Relaxed crystal structures

CsLuHgTe3 (Cmcm), relaxed in r2SCAN+rVV10:
{"group": "Cmcm", "cell": {"a": 4.421, "b": 16.711, "c": 11.642}, "sites": [["Cs", "4c", 0, 0.249, 0.25], ["Lu", "4a", 0, 0, 0], ["Hg", "4c", 0, 0.5473, 0.25], ["Te", "4c", 0, 0.9369, 0.25], ["Te", "8f", 0, 0.376, 0.5387]]}

CsTmZnTe3 (Cmcm), relaxed in r2SCAN+rVV10:
{"group": "Cmcm", "cell": {"a": 4.346, "b": 16.742, "c": 11.509}, "sites": [["Cs", "4c", 0, 0.2549, 0.25], ["Tm", "4a", 0, 0, 0], ["Zn", "4c", 0, 0.5401, 0.25], ["Te", "4c", 0, 0.9419, 0.25], ["Te", "8f", 0, 0.3784, 0.5547]]}

CsTmCdTe3 (Cmcm), relaxed in r2SCAN+rVV10:
{"group": "Cmcm", "cell": {"a": 4.453, "b": 16.736, "c": 11.683}, "sites": [["Cs", "4c", 0, 0.2509, 0.25], ["Tm", "4a", 0, 0, 0], ["Cd", "4c", 0, 0.5418, 0.25], ["Te", "4c", 0, 0.9363, 0.25], ["Te", "8f", 0, 0.3766, 0.5427]]}

CsHgScTe3 (Cmcm), relaxed in r2SCAN+rVV10:
{"group": "Cmcm", "cell": {"a": 4.349, "b": 16.724, "c": 11.476}, "sites": [["Cs", "4c", 0, 0.2472, 0.25], ["Sc", "4a", 0, 0, 0], ["Hg", "4c", 0, 0.5479, 0.25], ["Te", "4c", 0, 0.9372, 0.25], ["Te", "8f", 0, 0.3798, 0.5339]]}

CsTmCdSe3 (Cmcm), relaxed in r2SCAN+rVV10:
{"group": "Cmcm", "cell": {"a": 4.196, "b": 15.844, "c": 10.967}, "sites": [["Cs", "4c", 0, 0.2568, 0.25], ["Tm", "4a", 0, 0, 0], ["Cd", "4c", 0, 0.5439, 0.25], ["Se", "4c", 0, 0.9412, 0.25], ["Se", "8f", 0, 0.3805, 0.5412]]}
